Relaxed structures: P42/mnm SnO2(100) on P42/mnm MgF2(110)

4 cells of SnO2(100) on 3 of MgF2(110), with [001] along [1-10]; the film is strained by +1.2% and −4.5% in the plane and +2.3% along its normal. The learned potential PET-MAD placed the film on the substrate, for up to three pairs of terminations. DFT then relaxed up to 6 Å on each side of the interface, with the rest of the substrate held and the rest of the film rigid, and the same atoms of each slab alone.

The strained slab of P42/mnm SnO2(100) alone (64 O and 32 Sn atoms), relaxed in r2SCAN+rVV10:
96
Lattice="0 6.4861 0 -9.08 0 0 0 0 33.6" pbc="T T F"
O -8.482 0.529 7.26
O -3.942 0.529 7.26
O -8.482 3.772 7.26
O -3.942 3.772 7.26
Sn -7.856 2.151 8.27
Sn -3.317 2.151 8.271
Sn -7.856 5.394 8.271
Sn -3.317 5.394 8.27
O -6.756 0.53 9.123
O -2.217 0.529 9.123
O -6.756 3.772 9.122
O -2.217 3.772 9.122
O -4.55 2.151 9.861
O -0.01 2.151 9.861
O -4.55 5.394 9.861
O -0.01 5.394 9.861
Sn -5.517 0.529 10.728
Sn -0.977 0.53 10.728
Sn -5.518 3.772 10.728
Sn -0.977 3.773 10.728
O -6.439 2.151 11.63
O -1.899 2.151 11.63
O -6.439 5.394 11.63
O -1.899 5.395 11.63
O -8.707 0.529 12.248
O -4.166 0.529 12.248
O -8.707 3.772 12.248
O -4.167 3.772 12.248
Sn -7.794 2.15 13.153
Sn -3.254 2.15 13.153
Sn -7.794 5.393 13.153
Sn -3.254 5.393 13.153
O -6.913 0.535 14.094
O -2.373 0.535 14.094
O -6.913 3.778 14.094
O -2.373 3.778 14.094
O -4.642 2.156 14.646
O -0.102 2.156 14.646
O -4.642 5.399 14.646
O -0.102 5.399 14.646
Sn -5.524 0.529 15.585
Sn -0.984 0.529 15.585
Sn -5.524 3.772 15.585
Sn -0.984 3.772 15.585
O -6.409 2.145 16.521
O -1.869 2.145 16.521
O -6.409 5.388 16.521
O -1.869 5.388 16.521
O -8.679 0.523 17.08
O -4.139 0.523 17.08
O -8.679 3.766 17.08
O -4.139 3.766 17.08
Sn -7.794 2.15 18.016
Sn -3.254 2.15 18.016
Sn -7.794 5.393 18.016
Sn -3.254 5.393 18.016
O -6.913 0.535 18.957
O -2.373 0.535 18.957
O -6.913 3.778 18.957
O -2.373 3.778 18.957
O -4.642 2.156 19.509
O -0.102 2.156 19.509
O -4.642 5.399 19.509
O -0.102 5.399 19.509
Sn -5.524 0.529 20.448
Sn -0.984 0.529 20.448
Sn -5.524 3.772 20.448
Sn -0.984 3.772 20.448
O -6.436 2.15 21.35
O -1.896 2.15 21.35
O -6.436 5.393 21.35
O -1.896 5.393 21.35
O -8.708 0.53 21.974
O -4.168 0.53 21.974
O -8.708 3.772 21.974
O -4.168 3.772 21.974
Sn -7.785 2.151 22.875
Sn -3.245 2.151 22.875
Sn -7.785 5.394 22.875
Sn -3.245 5.394 22.875
O -6.82 0.53 23.738
O -2.28 0.53 23.738
O -6.82 3.773 23.738
O -2.28 3.773 23.738
O -9.028 2.151 24.48
O -4.488 2.151 24.48
O -9.028 5.394 24.48
O -4.488 5.394 24.48
Sn -5.583 0.529 25.334
Sn -1.043 0.529 25.334
Sn -5.583 3.772 25.334
Sn -1.043 3.772 25.334
O -6.201 2.15 26.347
O -1.661 2.15 26.347
O -6.201 5.393 26.347
O -1.661 5.393 26.347
